Relaxed crystal structures

SmInO3 (Pnma), relaxed in HSE06:
{"group": "Pnma", "cell": {"a": 5.878, "b": 8.14, "c": 5.57}, "sites": [["Sm", "4c", 0.0635, 0.25, 0.4786], ["In", "4a", 0, 0, 0], ["O", "4c", 0.4417, 0.25, 0.6313], ["O", "8d", 0.1937, 0.5685, 0.6907]]}

Sm3TmO6 (R-3), relaxed in HSE06:
{"group": "R-3", "cell": {"a": 9.768, "c": 11.394}, "sites": [["Sm", "18f", 0.0392, 0.2661, 0.2085], ["Tm", "3a", 0, 0, 0], ["Tm", "3b", 0, 0, 0.5], ["O", "18f", 0.0277, 0.1854, 0.8757], ["O", "18f", 0.0279, 0.2135, 0.4046]]}

Sm3TmO6 (Ia-3), relaxed in HSE06:
{"group": "Ia-3", "cell": {"a": 10.79}, "sites": [["Tm", "8b", 0.25, 0.25, 0.25], ["Sm", "24d", 0.9666, 0, 0.25], ["O", "48e", 0.387, 0.1545, 0.3774]]}

Sr2SmBiO6 (P21/c), relaxed in HSE06:
{"group": "P2_1/c", "cell": {"a": 5.92, "b": 6.07, "c": 10.303, "beta": 124.83}, "sites": [["Sr", "4e", 0.2624, 0.0454, 0.7499], ["Sm", "2a", 0, 0, 0], ["Bi", "2d", 0.5, 0, 0.5], ["O", "4e", 0.1656, 0.0376, 0.2634], ["O", "4e", 0.2661, 0.6939, 0.0496], ["O", "4e", 0.365, 0.2176, 0.0548]]}

Sm3GaO6 (Cmc21), relaxed in HSE06:
{"group": "Cmc2_1", "cell": {"a": 9.07, "b": 11.37, "c": 5.521}, "sites": [["Sm", "4a", 0, 0.1032, 0], ["Sm", "8b", 0.1932, 0.3941, 0.0448], ["Ga", "4a", 0, 0.3075, 0.5785], ["O", "4a", 0, 0.2852, 0.2485], ["O", "4a", 0, 0.4586, 0.7121], ["O", "8b", 0.155, 0.2382, 0.7491], ["O", "8b", 0.1598, 0.0141, 0.274]]}

Sr2SmNbO6 (P21/c), relaxed in HSE06:
{"group": "P2_1/c", "cell": {"a": 5.832, "b": 5.958, "c": 10.13, "beta": 124.87}, "sites": [["Sr", "4e", 0.2598, 0.042, 0.749], ["Sm", "2a", 0, 0, 0], ["Nb", "2d", 0.5, 0, 0.5], ["O", "4e", 0.1802, 0.0315, 0.2701], ["O", "4e", 0.2715, 0.6897, 0.0447], ["O", "4e", 0.3651, 0.227, 0.0514]]}

Sr2SmNbO6 (P21/c), relaxed in r2SCAN:
{"group": "P2_1/c", "cell": {"a": 5.845, "b": 5.969, "c": 10.149, "beta": 124.88}, "sites": [["Sr", "4e", 0.2599, 0.0428, 0.7491], ["Sm", "2a", 0, 0, 0], ["Nb", "2d", 0.5, 0, 0.5], ["O", "4e", 0.1789, 0.0313, 0.2695], ["O", "4e", 0.2712, 0.6898, 0.0454], ["O", "4e", 0.3653, 0.2258, 0.0515]]}
